Relaxed crystal structures

Ba2Ge2Bi (P63/mmc), relaxed in r2SCAN:
{"group": "P6_3/mmc", "cell": {"a": 4.305, "c": 20.933}, "sites": [["Ba", "4e", 0, 0, 0.1259], ["Ge", "4f", "1/3", "2/3", 0.0214], ["Bi", "2c", "1/3", "2/3", 0.25]]}

Ba2Ge2Bi (P21/m), relaxed in r2SCAN:
{"group": "P2_1/m", "cell": {"a": 8.971, "b": 6.894, "c": 12.045, "beta": 91.76}, "sites": [["Ba", "2e", 0.0025, 0.25, 0.3174], ["Ba", "2e", 0.1543, 0.25, 0.9178], ["Ba", "2e", 0.4916, 0.25, 0.1865], ["Ba", "2e", 0.6952, 0.25, 0.6001], ["Ge", "2e", 0.572, 0.25, 0.9031], ["Ge", "2e", 0.8026, 0.25, 0.039], ["Ge", "4f", 0.1929, 0.5643, 0.1428], ["Bi", "2e", 0.1348, 0.25, 0.6217], ["Bi", "2e", 0.3566, 0.25, 0.4384]]}

Ba2Ge2Bi (P4/mbm), relaxed in r2SCAN:
{"group": "P4/mbm", "cell": {"a": 8.093, "c": 4.963}, "sites": [["Ba", "4h", 0.1823, 0.6823, 0.5], ["Ge", "4g", 0.3907, 0.8907, 0], ["Bi", "2a", 0, 0, 0]]}

Ba2Ge2Bi (C2/m), relaxed in r2SCAN:
{"group": "C2/m", "cell": {"a": 12.977, "b": 4.528, "c": 11.887, "beta": 106.12}, "sites": [["Ba", "4i", 0.7036, 0, 0.1331], ["Ba", "4i", 0.9197, 0, 0.6076], ["Ge", "4i", 0.0686, 0, 0.9408], ["Ge", "4i", 0.5311, 0, 0.8113], ["Bi", "4i", 0.655, 0, 0.6495]]}

Ba2Ge2Bi (Fmmm), relaxed in r2SCAN:
{"group": "Fmmm", "cell": {"a": 9.742, "b": 15.543, "c": 9.47}, "sites": [["Ba", "8i", 0, 0, 0.2579], ["Ba", "8f", 0.25, 0.25, 0.25], ["Ge", "16o", 0.2481, 0.0786, 0], ["Bi", "8h", 0, 0.1706, 0]]}

Ba2Ge2Bi (P21/m), relaxed in r2SCAN:
{"group": "P2_1/m", "cell": {"a": 8.449, "b": 4.169, "c": 9.842, "beta": 89.97}, "sites": [["Ba", "2e", 0.237, 0.25, -0.0173], ["Ba", "2e", 0.2381, 0.25, 0.5072], ["Ge", "2e", 0.9414, 0.25, 0.2723], ["Ge", "2e", 0.0965, 0.75, 0.2141], ["Bi", "2e", 0.4263, 0.75, 0.2531]]}

Ba2Ge2Bi (C2/m), relaxed in r2SCAN:
{"group": "C2/m", "cell": {"a": 12.83, "b": 4.572, "c": 12.458, "beta": 104.69}, "sites": [["Ba", "4i", 0.3637, 0, 0.1266], ["Ba", "4i", 0.8787, 0, 0.6304], ["Ge", "4i", 0.9019, 0, 0.9443], ["Ge", "4i", 0.3733, 0, 0.8231], ["Bi", "4i", 0.1721, 0, 0.666]]}

BaBi (P-62m), relaxed in r2SCAN:
{"group": "P-62m", "cell": {"a": 9.543, "c": 6.975}, "sites": [["Ba", "3f", 0.3216, 0, 0], ["Ba", "3g", 0.6556, 0, 0.5], ["Bi", "2e", 0, 0, 0.2785], ["Bi", "4h", "1/3", "2/3", 0.2259]]}

Ba2Ge2Bi (P21/m), relaxed in r2SCAN:
{"group": "P2_1/m", "cell": {"a": 9.341, "b": 6.891, "c": 11.497, "beta": 95.05}, "sites": [["Ba", "2e", 0.0571, 0.25, 0.354], ["Ba", "2e", 0.1429, 0.25, 0.8919], ["Ba", "2e", 0.5148, 0.25, 0.1793], ["Ba", "2e", 0.6012, 0.25, 0.6066], ["Ge", "2e", 0.5798, 0.25, 0.9016], ["Ge", "2e", 0.8167, 0.25, 0.0349], ["Ge", "4f", 0.203, 0.5623, 0.156], ["Bi", "4f", 0.7461, 0.5295, 0.3871]]}

Ba2Ge2Bi (Pmc21), relaxed in r2SCAN:
{"group": "Pmc2_1", "cell": {"a": 6.89, "b": 45.554, "c": 9.371}, "sites": [["Ba", "2a", 0, 0.015, 0.986], ["Ba", "2b", 0.5, 0.0399, 0.3509], ["Ba", "2a", 0, 0.0871, 0.65], ["Ba", "2b", 0.5, 0.1118, 0.0131], ["Ba", "2b", 0.5, 0.1425, 0.5144], ["Ba", "2a", 0, 0.1671, 0.1459], ["Ba", "2b", 0.5, 0.2175, 0.8442], ["Ba", "2a", 0, 0.2358, 0.4948], ["Ba", "2a", 0, 0.2797, 0.0216], ["Ba", "2b", 0.5, 0.2897, 0.363], ["Ba", "2a", 0, 0.3459, 0.5428], ["Ba", "2b", 0.5, 0.3493, 0.8705], ["Ba", "2b", 0.5, 0.4056, 0.3669], ["Ba", "2a", 0, 0.4092, 0.04], ["Ba", "2b", 0.5, 0.4681, 0.8568], ["Ba", "2a", 0, 0.4716, 0.5289], ["Ge", "2b", 0.5, 0.0402, 0.9172], ["Ge", "2b", 0.5, 0.0736, 0.6953], ["Ge", "4c", 0.3156, 0.0253, 0.6929], ["Ge", "2a", 0, 0.0868, 0.0823], ["Ge", "2a", 0, 0.0536, 0.3048], ["Ge", "4c", 0.1843, 0.102, 0.3065], ["Ge", "2a", 0, 0.1663, 0.586], ["Ge", "2a", 0, 0.2005, 0.8081], ["Ge", "4c", 0.1853, 0.1521, 0.8093], ["Ge", "2b", 0.5, 0.2147, 0.4129], ["Ge", "2b", 0.5, 0.182, 0.1916], ["Ge", "4c", 0.3136, 0.23, 0.189], ["Bi", "4c", 0.2765, 0.287, 0.705], ["Bi", "4c", 0.2231, 0.3453, 0.1954], ["Bi", "4c", 0.2267, 0.4089, 0.6968], ["Bi", "4c", 0.2736, 0.4686, 0.1999]]}

Ba2Ge2Bi (Pmn21), relaxed in r2SCAN:
{"group": "Pmn2_1", "cell": {"a": 6.927, "b": 9.522, "c": 11.395}, "sites": [["Ba", "2a", 0, 0.7145, 0.65], ["Ba", "2a", 0, 0.2301, 0.8197], ["Ba", "2a", 0, 0.1351, 0.4081], ["Ba", "2a", 0, 0.6206, 0.1265], ["Ge", "2a", 0, 0.1733, 0.1028], ["Ge", "2a", 0, 0.9449, 0.9753], ["Ge", "4b", 0.1865, 0.9566, 0.1655], ["Bi", "4b", 0.2175, 0.4768, 0.3874]]}

Ba2Ge2Bi (P21/m), relaxed in r2SCAN:
{"group": "P2_1/m", "cell": {"a": 11.299, "b": 6.832, "c": 11.871, "beta": 124.29}, "sites": [["Ba", "2e", 0.0221, 0.25, 0.1823], ["Ba", "2e", 0.9322, 0.75, 0.3633], ["Ba", "2e", 0.5993, 0.25, 0.1778], ["Ba", "2e", 0.3774, 0.75, 0.3088], ["Ge", "2e", 0.9443, 0.75, 0.0832], ["Ge", "2e", 0.7087, 0.75, 0.8474], ["Ge", "4f", 0.7294, 0.5615, 0.0425], ["Bi", "4f", 0.2637, 0.4758, 0.5113]]}

Ba2Ge2Bi (P21/c), relaxed in r2SCAN:
{"group": "P2_1/c", "cell": {"a": 13.795, "b": 11.474, "c": 9.44, "beta": 89.72}, "sites": [["Ba", "4e", 0.1161, 0.6969, -0.0032], ["Ba", "4e", 0.1177, 0.0994, 0.8636], ["Ba", "4e", 0.6363, 0.624, 0.9405], ["Ba", "4e", 0.6256, 0.1114, 0.8924], ["Ge", "4e", 0.1299, 0.0866, 0.4202], ["Ge", "4e", 0.133, 0.9615, 0.1946], ["Ge", "4e", 0.037, 0.1494, 0.2035], ["Ge", "4e", 0.2245, 0.1533, 0.2014], ["Bi", "4e", 0.4991, 0.1372, 0.2374], ["Bi", "4e", 0.7193, 0.123, 0.2378]]}
